Relaxed surfaces of TaAlRu2 (Fm-3m)

Miller indices refer to the conventional cell with roughly a = 6.1 Å. A slab's termination, or an adsorbate's site, needn't be the most stable one. Unless it was free, the lattice is the bulk crystal's, which may come from another functional.

A (211) slab (9 Al, 18 Ru and 9 Ta atoms), relaxed in r2SCAN:
36
Lattice="4.3463 0 0 0 10.6461 0 0 0 24.9372" pbc="T T F"
Al 0 5.382 7.508
Ta 0 0.122 7.603
Ru 0 2.717 7.612
Ru 0 7.967 7.611
Al 2.173 1.822 8.601
Ta 2.173 7.089 8.641
Ru 2.173 4.46 8.716
Ru 2.173 9.818 8.681
Ta 0 3.575 9.943
Ru 0 0.881 9.952
Ru 0 6.216 10.001
Al 0 8.848 9.963
Ru 2.173 2.647 11.225
Al 2.173 5.319 11.203
Ru 2.173 7.979 11.196
Ta 2.173 10.642 11.204
Ru 0 9.765 12.445
Al 0 1.774 12.469
Ru 0 4.43 12.492
Ta 0 7.097 12.469
Ru 2.173 0.902 13.712
Ta 2.173 3.553 13.733
Ru 2.173 6.216 13.741
Al 2.173 8.876 13.735
Ru 0 7.978 14.936
Ru 0 2.667 14.986
Al 0 5.347 14.975
Ta 0 10.619 14.995
Ru 2.173 9.735 16.221
Al 2.173 1.727 16.337
Ru 2.173 4.376 16.256
Ta 2.173 7.105 16.297
Ru 0 0.831 17.325
Ta 0 3.426 17.335
Ru 0 6.228 17.326
Al 0 8.813 17.429

A (310) slab (11 Al, 22 Ru and 11 Ta atoms), relaxed in r2SCAN:
44
Lattice="6.1465 0 0 0 9.7185 0 0 0 24.6185" pbc="T T F"
Al 3.073 9.658 7.528
Ru 1.506 4.869 7.646
Ru 4.64 4.869 7.646
Ta 0 9.607 7.608
Al 0 2.954 8.369
Ta 3.073 3.05 8.373
Ru 1.552 7.855 8.45
Ru 4.594 7.855 8.45
Ru 1.528 1.011 9.343
Ru 4.619 1.011 9.343
Ta 0 5.854 9.371
Al 3.073 5.861 9.395
Ru 1.55 3.873 10.359
Ru 4.597 3.873 10.359
Al 0 8.738 10.383
Ta 3.073 8.748 10.357
Al 3.073 1.932 11.339
Ta 0 1.957 11.319
Ru 1.541 6.805 11.363
Ru 4.606 6.805 11.363
Ru 1.532 0 12.309
Ru 4.615 0 12.309
Al 0 4.859 12.309
Ta 3.073 4.859 12.309
Ru 1.541 2.914 13.256
Ru 4.606 2.914 13.256
Ta 0 7.761 13.299
Al 3.073 7.787 13.28
Al 0 0.98 14.236
Ta 3.073 0.971 14.262
Ru 1.55 5.845 14.259
Ru 4.597 5.845 14.259
Ta 0 3.865 15.247
Al 3.073 3.858 15.224
Ru 1.528 8.707 15.275
Ru 4.619 8.707 15.275
Ru 1.552 1.864 16.169
Ru 4.594 1.864 16.169
Ta 3.073 6.668 16.245
Al 0 6.765 16.249
Ta 0 0.112 17.01
Ru 1.506 4.849 16.973
Ru 4.64 4.849 16.973
Al 3.073 0.061 17.09

A (531) slab (20 Al, 40 Ru and 20 Ta atoms), relaxed in r2SCAN:
80
Lattice="7.5279 0 0 2.5093 14.8453 0 0 0 25.2895" pbc="T T F"
Al 2.562 9.814 7.596
Ru 3.736 3.254 7.902
Ru 4.998 10.68 7.882
Ta 6.12 4.046 8.121
Ta 7.459 11.463 8.097
Ru 2.499 12.257 8.327
Ru 1.285 4.874 8.351
Al 3.728 5.795 8.4
Al 4.992 13.182 8.38
Ru 6.211 6.499 8.84
Ru 7.504 13.929 8.848
Ta 8.771 7.365 9.015
Ta 2.527 14.818 9.047
Ru 2.519 0.805 9.291
Ru 3.723 8.25 9.258
Al 5.012 1.64 9.446
Al 6.247 9.079 9.435
Ru 7.471 2.541 9.75
Ru 8.745 9.959 9.782
Ta 2.476 3.357 10.034
Ta 3.778 10.819 10.04
Ru 4.996 4.226 10.318
Ru 6.288 11.656 10.333
Al 7.524 5.085 10.572
Al 8.8 12.507 10.583
Ru 2.491 5.944 10.82
Ru 3.757 13.379 10.83
Ta 5 6.792 11.068
Ta 6.262 14.218 11.054
Ru 6.295 0.218 11.332
Ru 7.539 7.643 11.322
Al 1.274 1.074 11.587
Al 2.527 8.499 11.589
Ru 3.783 1.91 11.876
Ru 5.045 9.327 11.877
Ta 6.271 2.74 12.11
Ta 7.534 10.167 12.13
Ru 1.245 3.604 12.388
Ru 2.523 11.033 12.409
Al 3.75 4.45 12.648
Al 5.033 11.879 12.642
Ru 6.259 5.297 12.88
Ru 7.537 12.725 12.901
Ta 1.248 6.163 13.16
Ta 2.511 13.589 13.18
Ru 3.738 7.003 13.413
Ru 5 14.42 13.414
Al 4.999 0.411 13.703
Al 6.255 7.831 13.701
Ru 7.506 1.266 13.958
Ru 8.772 8.687 13.968
Ta 2.52 2.112 14.235
Ta 3.782 9.538 14.222
Ru 5.026 2.951 14.46
Ru 6.292 10.386 14.469
Al 7.51 3.823 14.706
Al 8.786 11.245 14.718
Ru 2.495 4.673 14.956
Ru 3.787 12.104 14.971
Ta 5.005 5.511 15.25
Ta 6.306 12.973 15.255
Ru 7.565 6.371 15.508
Ru 8.84 13.788 15.54
Al 3.771 14.689 15.844
Al 2.536 7.251 15.855
Ru 3.754 0.679 15.998
Ru 5.06 8.08 16.031
Ta 6.256 1.512 16.243
Ta 7.54 8.964 16.275
Ru 1.278 2.401 16.442
Ru 2.572 9.83 16.449
Al 3.79 3.148 16.91
Al 5.055 10.535 16.889
Ru 7.497 11.456 16.938
Ru 6.284 4.073 16.962
Ta 1.324 4.867 17.192
Ta 2.662 12.284 17.169
Ru 3.785 5.65 17.407
Ru 5.047 13.076 17.388
Al 6.22 6.516 17.693

A (531) slab (10 Al, 20 Ru and 10 Ta atoms), relaxed in r2SCAN with the first 16 atoms held:
40
Lattice="7.5279 0 0 -1.2547 7.4226 0 0 0 25.0298" pbc="T T F"
Al 1.255 6.574 10.567
Ru 1.255 1.485 10.827
Ta 0 3.817 11.086
Ru 6.273 6.15 11.346
Al 6.273 1.06 11.606
Ru 5.019 3.393 11.866
Ta 3.764 5.726 12.125
Ru 3.764 0.636 12.385
Al 2.509 2.969 12.645
Ru 1.255 5.302 12.905
Ta 1.255 0.212 13.164
Ru 0 2.545 13.424
Al 6.273 4.878 13.684
Ru 5.019 7.211 13.943
Ta 5.019 2.121 14.203
Ru 3.764 4.454 14.463
Al 4.968 0.882 7.591
Ru 3.701 3.136 7.873
Ta 2.52 5.427 8.097
Ru 2.567 0.402 8.328
Al 1.235 2.701 8.385
Ru 0.076 5.044 8.852
Ta 0.051 0.001 9.03
Ru 6.307 2.3 9.255
Al 5.067 4.639 9.434
Ru 3.796 6.951 9.779
Ta 3.775 1.911 10.031
Ru 2.523 4.244 10.331
Al 2.503 6.774 14.718
Ru 2.493 1.704 14.967
Ta 1.212 4.05 15.267
Ru -0.014 6.408 15.53
Al -0.058 1.265 15.832
Ru 6.222 3.589 15.977
Ta 4.977 5.916 16.236
Ru 4.938 0.869 16.438
Al 3.827 3.196 16.893
Ru 2.526 5.464 16.945
Ta 2.506 0.547 17.164
Ru 1.327 2.762 17.385

A (311) slab (14 Al, 28 Ru and 14 Ta atoms), relaxed in r2SCAN:
56
Lattice="4.3463 0 0 0 14.4149 0 0 0 27.8727" pbc="T T F"
Al 0 1.279 7.596
Ru 2.173 5.945 8.082
Ru 0 13.141 8.071
Ta 2.173 3.435 8.451
Ta 0 10.536 8.504
Ru 2.173 0.782 8.828
Ru 0 7.853 8.912
Al 0 5.269 9.229
Al 2.173 12.513 9.183
Ru 0 2.692 9.728
Ru 2.173 9.855 9.724
Ta 0 0.003 10.195
Ta 2.173 7.254 10.196
Ru 2.173 4.598 10.693
Ru 0 11.769 10.682
Al 2.173 1.948 11.148
Al 0 9.148 11.161
Ru 0 6.545 11.643
Ru 2.173 13.741 11.627
Ta 0 3.945 12.087
Ta 2.173 11.136 12.061
Ru 0 1.317 12.548
Ru 2.173 8.52 12.554
Al 2.173 5.907 13.024
Al 0 13.116 13.021
Ru 2.173 3.284 13.47
Ru 0 10.486 13.463
Ta 2.173 0.655 13.936
Ta 0 7.863 13.936
Ru 0 5.24 14.41
Ru 2.173 12.441 14.403
Al 2.173 9.818 14.849
Al 0 2.61 14.852
Ru 2.173 7.206 15.318
Ru 0 14.409 15.325
Ta 2.173 4.589 15.811
Ta 0 11.781 15.786
Ru 2.173 1.984 16.246
Ru 0 9.18 16.23
Al 0 6.578 16.712
Al 2.173 13.777 16.725
Ru 0 3.956 17.19
Ru 2.173 11.128 17.18
Ta 0 1.307 17.677
Ta 2.173 8.471 17.677
Ru 2.173 5.87 18.149
Ru 0 13.033 18.145
Al 0 10.457 18.643
Al 2.173 3.213 18.69
Ru 2.173 0.528 19.045
Ru 0 7.873 18.961
Ta 0 5.189 19.369
Ta 2.173 12.29 19.422
Ru 0 2.584 19.802
Ru 2.173 9.78 19.791
Al 0 0.031 20.276
